Relaxed point defects in Si2P3H (Cc)

Each is one defect in a periodic cell, named by the atoms that it adds and removes. Nearby atoms may have rearranged, and its site needn't be the most stable one. Unless it was free, the lattice is the bulk crystal's, which may come from another functional.

H in place of one P atom (H9P23Si16, charge +1, atomic moments summing to 0.4 μB), loosely relaxed in r2SCAN:
48
Lattice="3.6857 -6.4113 -5.9167 3.6857 6.4113 -5.9167 7.5026 0 5.9982" pbc="T T T"
H 7.461 1.292 -9.42
Si 9.259 -0.631 -8.953
H 5.841 -0.707 -7.996
P 9.266 -0.561 -6.699
P 7.391 2.689 -6.675
P 7.367 -3.665 -6.635
P 5.48 -0.47 -6.645
P 12.982 -0.514 -6.546
Si 5.468 -2.615 -5.955
Si 7.403 0.491 -6.005
Si 11.079 0.548 -5.901
Si 5.452 3.578 -5.941
H 9.604 -2.422 -4.944
H 3.667 0.518 -4.909
P 5.521 -2.688 -3.686
P 13.002 -2.652 -3.659
P 7.391 0.556 -3.738
P 5.537 3.586 -3.676
P 9.215 -2.672 -3.603
P 11.116 0.512 -3.63
P 9.212 3.743 -3.59
P 3.559 0.438 -3.498
Si 3.599 -3.705 -3.036
Si 5.543 -0.504 -3.027
Si 3.609 2.616 -2.991
Si 11.111 2.697 -2.981
Si 11.124 -3.673 -2.942
Si 9.221 -0.532 -2.945
H 7.739 -3.937 -1.993
H 7.749 2.422 -1.984
H 1.414 -0.331 -1.841
P 5.575 -0.546 -0.753
P 11.153 -3.757 -0.669
P 9.278 -0.515 -0.669
P 11.096 2.612 -0.712
P 7.373 -3.72 -0.642
P 7.364 2.674 -0.644
P 1.912 -0.6 -0.539
Si 9.274 -2.701 0.007
Si 7.407 0.542 0.038
Si 3.803 0.604 -0.021
Si 9.262 3.702 -0.001
H 0.885 -0.027 0.271
H 5.874 -2.421 0.976
P 3.714 0.514 2.236
P 9.273 -2.607 2.275
P 7.45 0.542 2.319
Si 5.577 -0.536 3.006

H in place of one P atom (H9P23Si16, charge -1, atomic moments summing to 0.5 μB), relaxed in r2SCAN:
48
Lattice="3.6857 -6.4113 -5.9167 3.6857 6.4113 -5.9167 7.5026 0 5.9982" pbc="T T T"
P 7.541 0.478 -9.457
Si 9.559 -0.455 -8.848
H 5.869 -0.668 -7.946
P 7.37 -3.627 -6.703
P 9.26 -0.572 -6.598
P 5.488 -0.469 -6.597
P 7.393 2.711 -6.634
P 12.973 -0.535 -6.5
Si 5.473 -2.616 -5.968
Si 7.415 0.518 -5.955
Si 5.518 3.799 -5.927
Si 11.083 0.471 -5.775
H 3.959 0.743 -5.011
H 4.084 -5.759 -4.929
H 9.506 -2.434 -4.908
P 5.547 -2.666 -3.695
P 12.958 -2.678 -3.657
P 7.407 0.578 -3.692
P 5.553 3.761 -3.667
P 3.635 0.547 -3.647
P 9.194 -2.679 -3.548
P 11.104 0.513 -3.516
P 9.198 3.763 -3.521
Si 3.683 -3.773 -2.993
Si 11.102 -3.74 -2.97
Si 5.543 -0.474 -3.038
Si 3.659 2.719 -3.04
Si 9.204 -0.534 -2.885
Si 11.113 2.733 -2.935
H 2.05 -0.822 -2.104
H 7.764 -4.184 -1.962
H 7.671 2.418 -1.96
P 1.761 -0.5 -0.758
P 5.516 -0.506 -0.785
P 11.156 -3.739 -0.704
P 11.176 2.71 -0.677
P 7.379 -3.836 -0.642
P 9.218 -0.54 -0.607
P 7.379 2.663 -0.595
Si 3.656 0.61 -0.233
Si 9.264 -2.749 -0.017
Si 9.281 3.703 0.012
Si 7.335 0.53 0.085
H 5.813 -2.417 1.032
H 3.67 0.69 1.247
P 9.328 -2.728 2.237
P 7.281 0.475 2.35
Si 5.259 -0.493 3.074
